Relaxed structures: P-31m BaSb2O6(11-20) on C2/c SrGa4O7(100)

1 cell of BaSb2O6(11-20) on 1 of SrGa4O7(100), with [0001] along [001]; the film is strained by +0.1% and −0.9% in the plane and +0.2% along its normal. The learned potential PET-MAD placed the film on the substrate, for up to three pairs of terminations. DFT then relaxed up to 6 Å on each side of the interface, with the rest of the substrate held and the rest of the film rigid, and the same atoms of each slab alone.

The interface (7 Ba, 24 Ga, 84 O, 14 Sb and 6 Sr atoms), relaxed in r2SCAN+rVV10:
135
Lattice="5.7054 0 0 0 9.2136 0 0 0 51.2" pbc="T T F"
O 3.527 9.06 6.854
Sr 4.581 6.844 7.267
O 5.555 2.338 7.82
O 3.481 4.676 7.764
Ga 4.614 0.867 7.961
O 0.439 5.246 8.017
Ga 2.163 8.857 8.163
Ga 4.971 3.895 8.48
O 2.631 7.177 8.646
O 0.29 8.779 8.616
Ga 2.101 5.417 8.663
O 3.082 0.997 9.079
O 4.805 3.959 10.389
O 1.937 4.927 10.44
Ga 0.311 8.374 10.574
Ga 3.169 0.825 10.892
O 5.331 6.785 11.133
Ga 0.287 5.108 11.3
O 4.846 0.33 11.38
Ga 3.206 3.977 11.377
O 1.915 8.768 11.362
O 2.66 2.317 11.75
Sr 0.634 1.728 12.891
O 0.634 4.276 12.891
O 3.487 4.937 12.891
Sr 3.487 7.485 12.891
O 2.158 0.436 14.398
Ga 3.885 4.05 14.438
Ga 1.033 5.164 14.438
O 5.011 8.777 14.398
O 4.531 2.369 14.454
O 1.678 6.844 14.454
Ga 3.818 0.814 15.071
Ga 0.966 8.399 15.071
O 2.22 4.017 15.332
O 5.073 5.197 15.332
O 3.724 0.59 16.928
O 0.871 8.624 16.928
Ga 2.125 3.793 17.189
Ga 4.978 5.421 17.189
Ga 2.058 0.557 17.823
O 1.413 2.237 17.806
O 4.265 6.976 17.806
Ga 4.911 8.657 17.823
O 3.785 4.17 17.863
O 0.933 5.043 17.863
O 5.309 0.331 19.369
Sr 5.309 2.879 19.369
Sr 2.457 6.335 19.369
O 2.457 8.883 19.369
O 3.47 2.22 20.824
Ga 2.698 0.595 20.889
O 1.213 4.26 20.851
O 4.082 5.048 20.923
O 0.627 7.074 20.991
Ga 5.548 8.715 21.008
Ga 2.858 3.783 21.463
Ga 0.03 5.475 21.57
O 1.06 0.76 21.786
O 3.804 8.605 21.76
O 2.897 3.821 23.324
O 0.086 5.112 23.47
Ga 3.728 8.284 23.621
Ga 0.958 0.72 23.673
O 5.509 8.528 23.74
Ga 4.076 4.948 24.204
O 3.3 6.583 24.217
Ga 1.318 3.903 24.273
O 0.572 2.293 24.488
O 2.393 9.14 24.526
Sr 0.897 7.12 25.282
O 1.717 4.8 25.845
O 4.344 4.14 25.876
O 4.884 0.122 26.363
O 4.653 6.627 26.859
Ba 0.365 2.288 27.15
Sb 3.253 5.158 27.111
Sb 3.7 8.291 27.327
O 2.245 6.897 27.509
O 2.382 0.377 28.118
O 2.138 3.982 28.291
O 4.422 4.849 28.756
O 4.444 8.399 29.125
O 4.422 2.097 29.287
Ba 0.493 6.584 29.799
Sb 3.274 0.591 29.911
Sb 3.311 3.65 29.866
O 2.145 2.131 30.446
O 2.198 4.94 30.911
O 2.15 8.496 30.901
O 4.435 3.908 31.497
O 4.351 0.417 31.576
O 4.424 6.722 31.929
Ba 0.453 2.115 32.541
Sb 3.305 5.186 32.541
Sb 3.305 8.258 32.54
O 2.186 6.722 33.152
O 2.189 0.345 33.565
O 2.188 3.885 33.565
O 4.42 4.954 34.181
O 4.421 8.49 34.18
O 4.424 2.115 34.592
Sb 3.305 0.579 35.204
Sb 3.305 3.651 35.203
Ba 0.453 6.722 35.204
O 2.186 2.115 35.815
O 2.189 4.952 36.228
O 2.188 8.492 36.228
O 4.42 0.347 36.844
O 4.421 3.883 36.843
O 4.424 6.722 37.255
Ba 0.453 2.115 37.867
Sb 3.305 5.186 37.867
Sb 3.305 8.258 37.866
O 2.186 6.722 38.478
O 2.189 0.345 38.891
O 2.188 3.885 38.891
O 4.432 4.941 39.506
O 4.433 8.502 39.505
O 4.467 2.113 39.999
Sb 3.311 0.574 40.535
Sb 3.311 3.654 40.534
Ba 0.272 6.721 40.742
O 2.199 2.114 41.176
O 2.047 4.913 41.421
O 2.047 8.531 41.425
O 4.332 0.179 42.222
O 4.332 4.05 42.221
O 4.192 6.72 43.086
Sb 2.905 5.182 43.165
Sb 2.906 8.258 43.166
Ba 0.586 2.111 43.278
O 1.677 6.721 43.478
O 2.244 0.343 44.302
O 2.237 3.883 44.297

The strained slab of P-31m BaSb2O6(11-20) alone (7 Ba, 42 O and 14 Sb atoms), relaxed in r2SCAN+rVV10:
63
Lattice="5.7054 0 0 0 9.2136 0 0 0 32" pbc="T T F"
O 4.41 0.328 6.937
O 4.411 3.89 6.938
O 4.973 6.716 7.799
Ba 0.36 2.109 7.961
Sb 3.734 5.182 8.059
O 2.449 6.716 8.08
Sb 3.734 8.25 8.058
O 2.28 0.143 8.974
O 2.28 4.075 8.974
O 4.558 4.903 9.816
O 4.557 8.529 9.815
O 4.376 2.11 10.009
Ba 0.673 6.716 10.41
Sb 3.276 0.575 10.667
Sb 3.276 3.644 10.667
O 2.085 2.109 11.128
O 2.186 4.949 11.688
O 2.186 8.484 11.688
O 4.352 0.429 12.335
O 4.352 3.79 12.335
O 4.446 6.716 12.714
Ba 0.475 2.11 13.326
Sb 3.327 5.18 13.326
Sb 3.327 8.252 13.326
O 2.208 6.716 13.938
O 2.211 0.34 14.35
O 2.211 3.879 14.35
O 4.443 4.949 14.966
O 4.443 8.485 14.966
O 4.446 2.11 15.377
Sb 3.327 0.574 15.989
Sb 3.327 3.646 15.989
Ba 0.475 6.716 15.989
O 2.208 2.11 16.601
O 2.211 4.947 17.013
O 2.211 8.486 17.013
O 4.443 0.342 17.629
O 4.443 3.878 17.628
O 4.446 6.716 18.04
Ba 0.475 2.11 18.652
Sb 3.327 5.18 18.652
Sb 3.327 8.252 18.652
O 2.208 6.716 19.264
O 2.211 0.34 19.676
O 2.211 3.879 19.676
O 4.455 4.935 20.292
O 4.455 8.497 20.291
O 4.489 2.108 20.784
Sb 3.334 0.569 21.32
Sb 3.333 3.648 21.32
Ba 0.294 6.716 21.528
O 2.221 2.109 21.962
O 2.07 4.907 22.207
O 2.07 8.525 22.21
O 4.354 0.174 23.007
O 4.354 4.045 23.007
O 4.214 6.714 23.872
Sb 2.927 5.177 23.951
Sb 2.929 8.253 23.952
Ba 0.609 2.106 24.064
O 1.699 6.715 24.263
O 2.267 0.338 25.087
O 2.26 3.878 25.083

The interface (7 Ba, 24 Ga, 84 O, 14 Sb and 6 Sr atoms), relaxed in r2SCAN+rVV10:
135
Lattice="5.7054 0 0 0 9.2136 0 0 0 50.4" pbc="T T F"
O 1.143 0.015 6.792
O 3.999 9.194 6.787
Sr 2.345 2.214 7.121
Sr 5.206 6.998 7.121
Ga 5.364 0.55 7.892
Ga 2.516 8.66 7.885
O 3.418 4.145 8.047
O 0.568 5.059 8.042
O 0.07 2.299 8.076
O 2.922 6.909 8.068
Ga 5.085 3.833 8.745
Ga 2.232 5.376 8.743
O 3.035 0.829 9.028
O 0.172 8.378 9.033
O 4.872 4.059 10.574
O 2.019 5.159 10.574
Ga 3.149 0.813 10.857
Ga 0.296 8.399 10.859
O 4.816 0.436 11.539
Ga 3.211 4.026 11.503
Ga 0.359 5.19 11.504
O 1.963 8.777 11.539
O 2.521 2.38 11.555
O 5.373 6.834 11.562
Sr 0.634 1.728 13.046
O 0.634 4.276 13.046
O 3.487 4.937 13.046
Sr 3.487 7.485 13.046
O 2.158 0.436 14.552
O 4.531 2.369 14.609
Ga 3.885 4.05 14.592
Ga 1.033 5.164 14.592
O 1.678 6.844 14.609
O 5.011 8.777 14.552
Ga 3.818 0.814 15.226
Ga 0.966 8.399 15.226
O 2.22 4.017 15.487
O 5.073 5.197 15.487
O 3.724 0.59 17.082
O 0.871 8.624 17.082
Ga 2.125 3.793 17.344
Ga 4.978 5.421 17.344
Ga 2.058 0.557 17.977
O 1.413 2.237 17.961
O 3.785 4.17 18.017
O 0.933 5.043 18.017
O 4.265 6.976 17.961
Ga 4.911 8.657 17.977
O 5.309 0.331 19.524
Sr 5.309 2.879 19.524
Sr 2.457 6.335 19.524
O 2.457 8.883 19.524
O 3.38 2.048 20.879
O 3.995 4.888 20.895
O 0.579 7 20.921
Ga 5.483 8.652 21.061
Ga 2.636 0.407 21.281
O 1.018 4.018 21.472
Ga 2.886 3.594 21.569
Ga 5.523 5.567 21.61
O 0.813 0.711 21.919
O 3.887 8.313 21.905
O 2.796 3.687 23.428
Ga 0.963 3.839 23.457
O 5.536 5.286 23.458
O 2.66 0.554 23.612
O 2.826 6.476 23.738
Ga 0.905 0.809 23.835
Ga 3.548 8.19 23.884
Ga 3.825 5.078 24.159
O 0.289 2.532 24.506
O 5.418 8.852 24.573
O 4.152 4.466 25.823
O 3.424 7.949 25.791
O 3.683 1.518 26.169
Sb 5.019 2.878 26.505
Sb 4.771 9.084 26.501
O 0.411 1.285 26.949
Ba 2.191 6.07 26.929
O 0.322 7.782 27.368
O 0.635 4.02 27.476
O 4.083 3.185 28.252
O 3.963 8.866 28.334
O 4.076 5.991 28.659
Ba 2.239 1.472 28.997
Sb 5.244 4.459 29.167
Sb 5.18 7.565 29.168
O 0.735 6.023 29.559
O 0.678 3.219 30.214
O 0.638 8.83 30.163
O 4.169 4.286 30.837
O 4.17 7.704 30.872
O 4.112 1.402 31.218
Sb 5.231 2.938 31.83
Ba 2.377 6.008 31.83
Sb 5.231 9.079 31.83
O 0.645 1.402 32.441
O 0.642 4.239 32.854
O 0.642 7.778 32.854
O 4.115 3.17 33.469
O 4.115 8.848 33.47
O 4.112 6.009 33.881
Ba 2.377 1.402 34.493
Sb 5.231 4.473 34.493
Sb 5.231 7.544 34.493
O 0.645 6.008 35.104
O 0.642 3.172 35.517
O 0.642 8.846 35.517
O 4.115 4.241 36.133
O 4.115 7.777 36.132
O 4.112 1.402 36.544
Sb 5.231 2.938 37.156
Ba 2.377 6.008 37.156
Sb 5.231 9.079 37.156
O 0.645 1.402 37.767
O 0.642 4.239 38.18
O 0.642 7.778 38.18
O 4.103 3.182 38.794
O 4.103 8.834 38.796
O 4.069 6.007 39.288
Sb 5.224 4.468 39.824
Sb 5.224 7.547 39.823
Ba 2.558 1.401 40.031
O 0.631 6.008 40.466
O 0.783 3.211 40.714
O 0.783 8.806 40.711
O 4.204 4.072 41.511
O 4.203 7.943 41.511
O 4.344 1.4 42.376
Sb 5.629 2.938 42.456
Sb 5.63 9.076 42.455
Ba 2.244 6.005 42.568
O 1.153 1.401 42.767
O 0.586 4.237 43.591
O 0.593 7.777 43.587

The interface (7 Ba, 24 Ga, 84 O, 14 Sb and 6 Sr atoms), relaxed in r2SCAN+rVV10:
135
Lattice="5.7054 0 0 0 9.2136 0 0 0 50.4" pbc="T T F"
O 0.101 2.449 6.643
O 3.186 3.858 6.873
O 2.958 6.832 6.859
Ga 5.174 0.917 7.048
O 0.336 5.387 6.969
Ga 4.935 4.009 7.176
Ga 2.103 5.235 7.209
Ga 2.339 8.292 7.518
O 0.485 8.691 7.521
O 3.442 0.593 7.551
O 4.875 3.921 9.176
O 2.029 5.194 9.187
Ga 3.274 0.928 9.407
Ga 0.274 8.289 9.366
O 2.144 8.602 9.572
O 4.919 0.42 10.042
Ga 3.219 4.06 10.003
Ga 0.358 5.1 9.971
O 2.547 2.344 10.179
O 5.399 6.805 10.153
Sr 0.634 1.728 11.595
O 0.634 4.276 11.595
O 3.487 4.937 11.595
Sr 3.487 7.485 11.595
O 2.158 0.436 13.102
Ga 3.885 4.05 13.142
Ga 1.033 5.164 13.142
O 5.011 8.777 13.102
O 4.531 2.369 13.158
O 1.678 6.844 13.158
Ga 3.818 0.814 13.775
Ga 0.966 8.399 13.775
O 2.22 4.017 14.037
O 5.073 5.197 14.037
O 3.724 0.59 15.632
O 0.871 8.624 15.632
Ga 2.125 3.793 15.893
Ga 4.978 5.421 15.893
Ga 2.058 0.557 16.527
O 1.413 2.237 16.51
O 4.265 6.976 16.51
Ga 4.911 8.657 16.527
O 3.785 4.17 16.566
O 0.933 5.043 16.566
O 5.309 0.331 18.073
Sr 5.309 2.879 18.073
Sr 2.457 6.335 18.073
O 2.457 8.883 18.073
O 1.186 4.194 19.542
Ga 2.805 0.579 19.599
O 0.62 7.008 19.564
Ga 5.636 8.662 19.639
O 3.498 2.237 19.682
O 4.007 5.044 19.668
Ga 0.003 5.437 20.221
Ga 2.797 3.795 20.312
O 1.15 0.606 20.476
O 3.936 8.593 20.495
O 0.039 5.348 22.076
O 2.686 4.037 22.178
Ga 1.033 0.758 22.331
Ga 3.85 8.41 22.356
O 5.605 8.598 22.73
O 0.245 2.274 22.864
Ga 4.002 5.165 22.922
O 2.682 0.415 23.1
Ga 0.884 3.939 23.171
O 3.321 6.838 23.188
Sr 1.034 7.036 24.062
O 4.983 4.412 24.252
Sr 3.958 2.226 24.421
O 2.046 4.023 24.684
O 0.214 8.988 25.551
O 0.677 5.89 26.157
O 5.628 2.545 26.313
Sb 1.26 4.106 26.474
Sb 1.036 0.946 26.747
O 2.424 2.318 26.764
Ba 4.245 6.96 26.96
O 2.386 8.89 27.561
O 2.715 4.918 27.687
O 0.382 4.161 28.319
O 0.177 0.609 28.462
O 0.353 6.996 28.803
Ba 4.171 2.548 29.083
Sb 1.534 5.433 29.261
Sb 1.478 8.535 29.316
O 2.728 7.008 29.683
O 2.592 0.646 30.283
O 2.652 4.216 30.365
O 0.427 5.273 30.926
O 0.443 8.702 30.997
O 0.363 2.413 31.344
Sb 1.482 0.877 31.956
Sb 1.482 3.948 31.956
Ba 4.334 7.019 31.956
O 2.602 2.412 32.567
O 2.599 5.25 32.98
O 2.599 8.789 32.98
O 0.367 0.645 33.596
O 0.366 4.181 33.595
O 0.363 7.019 34.007
Ba 4.334 2.412 34.619
Sb 1.482 5.483 34.619
Sb 1.482 8.555 34.619
O 2.602 7.019 35.23
O 2.599 0.643 35.643
O 2.599 4.182 35.643
O 0.367 5.252 36.259
O 0.366 8.787 36.258
O 0.363 2.413 36.67
Sb 1.482 0.877 37.282
Sb 1.482 3.948 37.282
Ba 4.334 7.019 37.282
O 2.602 2.412 37.893
O 2.599 5.25 38.306
O 2.599 8.789 38.306
O 0.355 0.631 38.922
O 0.354 4.193 38.92
O 0.32 7.018 39.414
Sb 1.476 8.558 39.949
Sb 1.476 5.478 39.95
Ba 4.515 2.412 40.157
O 2.588 7.018 40.591
O 2.74 0.603 40.837
O 2.74 4.221 40.84
O 0.455 5.083 41.637
O 0.455 8.954 41.637
O 0.595 2.411 42.502
Sb 1.882 0.873 42.581
Sb 1.881 3.949 42.582
Ba 4.201 7.016 42.694
O 3.11 2.412 42.893
O 2.543 5.248 43.717
O 2.55 8.788 43.712
